Relaxed structures: Fm-3m Ag(111) on P-3m1 SrMg2As2(0001)

7 cells of Ag(111) on 3 of SrMg2As2(0001), with [12-3] along [1-100]; the film is strained by −0.2% and −0.2% in the plane and +0.3% along its normal. The learned potential PET-MAD placed the film on the substrate, for up to three pairs of terminations. DFT then relaxed up to 6 Å on each side of the interface, with the rest of the substrate held and the rest of the film rigid, and the same atoms of each slab alone.

The interface (Ag35As18Mg18Sr9), relaxed in r2SCAN+rVV10:
80
Lattice="0 7.6245 0 -6.603 -3.8122 0 0 0 44.8" pbc="T T F"
Mg -4.406 -2.538 6.522
Mg -2.205 1.274 6.522
Mg -0.004 5.087 6.522
As -2.204 -1.269 7.108
As -4.405 2.544 7.108
As -0.003 2.544 7.108
Sr -6.602 -3.808 9.119
Sr -4.401 0.004 9.119
Sr -2.2 3.816 9.119
As -4.402 -2.542 11.038
As -2.201 1.271 11.038
As 0 5.083 11.038
Mg -2.201 -1.271 11.845
Mg -4.402 2.541 11.845
Mg 0 2.542 11.845
Mg -4.402 -2.542 13.743
Mg -2.201 1.271 13.743
Mg 0 5.083 13.743
As -2.201 -1.271 14.549
As -4.402 2.541 14.549
As 0 2.542 14.549
Sr -4.402 0 16.488
Sr 0 0 16.488
Sr -2.201 3.812 16.488
As -4.402 -2.542 18.427
As -2.201 1.271 18.427
As 0 5.083 18.427
Mg -2.201 -1.271 19.233
Mg -4.402 2.541 19.233
Mg 0 2.542 19.233
Mg -4.402 -2.542 21.132
Mg -2.201 1.271 21.132
Mg 0 5.083 21.132
As -4.4 2.543 21.933
As -0.002 2.541 21.933
As -2.2 6.352 21.932
Sr -4.405 -0.001 23.859
Sr -6.601 3.811 23.863
Sr -2.2 3.816 23.871
As -4.404 -2.537 25.813
As -6.597 1.273 25.813
As -2.2 1.266 25.793
Mg -6.6 -1.271 26.538
Mg -2.21 -1.262 26.533
Mg -4.396 2.531 26.528
Ag -2.792 0.689 28.632
Ag -4.65 -1.587 28.663
Ag -5.701 1.157 28.664
Ag -6.584 -3.718 28.817
Ag -0.926 2.812 29.049
Ag -3.751 3.363 29.018
Ag -1.859 5.534 29.056
Ag -4.38 0.094 31.055
Ag -6.214 -2.105 31.216
Ag -1.564 -0.39 31.219
Ag -5.369 2.779 31.207
Ag -2.517 2.257 31.278
Ag -0.585 4.444 31.291
Ag -3.448 5.012 31.282
Ag -3.133 -0.996 33.574
Ag -5.963 -0.451 33.574
Ag -1.247 1.183 33.574
Ag -4.076 1.728 33.574
Ag -2.19 3.906 33.574
Ag -5.02 4.451 33.574
Ag -0.303 6.084 33.574
Ag -6.591 -3.722 35.929
Ag -4.704 -1.544 35.929
Ag -2.817 0.635 35.929
Ag -5.647 1.179 35.929
Ag -0.931 2.813 35.929
Ag -3.761 3.358 35.929
Ag -1.874 5.536 35.929
Ag -6.276 -2.085 38.294
Ag -1.56 -0.452 38.294
Ag -4.39 0.093 38.294
Ag -2.503 2.272 38.294
Ag -5.333 2.816 38.294
Ag -0.617 4.45 38.294
Ag -3.446 4.995 38.294

The strained slab of Fm-3m Ag(111) alone (Ag35), relaxed in r2SCAN+rVV10:
35
Lattice="0 7.6245 0 -6.603 -3.8122 0 0 0 23.04" pbc="T T F"
Ag -6.583 -3.715 6.801
Ag -4.698 -1.536 6.802
Ag -2.81 0.641 6.802
Ag -5.639 1.188 6.802
Ag -0.924 2.82 6.801
Ag -3.753 3.365 6.801
Ag -1.867 5.544 6.803
Ag -6.265 -2.083 9.169
Ag -1.549 -0.448 9.169
Ag -4.379 0.095 9.17
Ag -2.493 2.275 9.169
Ag -5.324 2.818 9.169
Ag -0.606 4.452 9.169
Ag -3.436 4.996 9.169
Ag -3.122 -0.995 11.52
Ag -5.951 -0.45 11.52
Ag -1.235 1.183 11.52
Ag -4.065 1.728 11.52
Ag -2.178 3.907 11.52
Ag -5.008 4.451 11.52
Ag -0.292 6.085 11.52
Ag -6.579 -3.722 13.875
Ag -4.693 -1.543 13.875
Ag -2.806 0.635 13.875
Ag -5.636 1.18 13.875
Ag -0.919 2.814 13.875
Ag -3.749 3.358 13.875
Ag -1.863 5.537 13.875
Ag -6.265 -2.085 16.239
Ag -1.548 -0.451 16.239
Ag -4.378 0.094 16.239
Ag -2.491 2.272 16.239
Ag -5.321 2.817 16.239
Ag -0.605 4.45 16.239
Ag -3.435 4.995 16.239
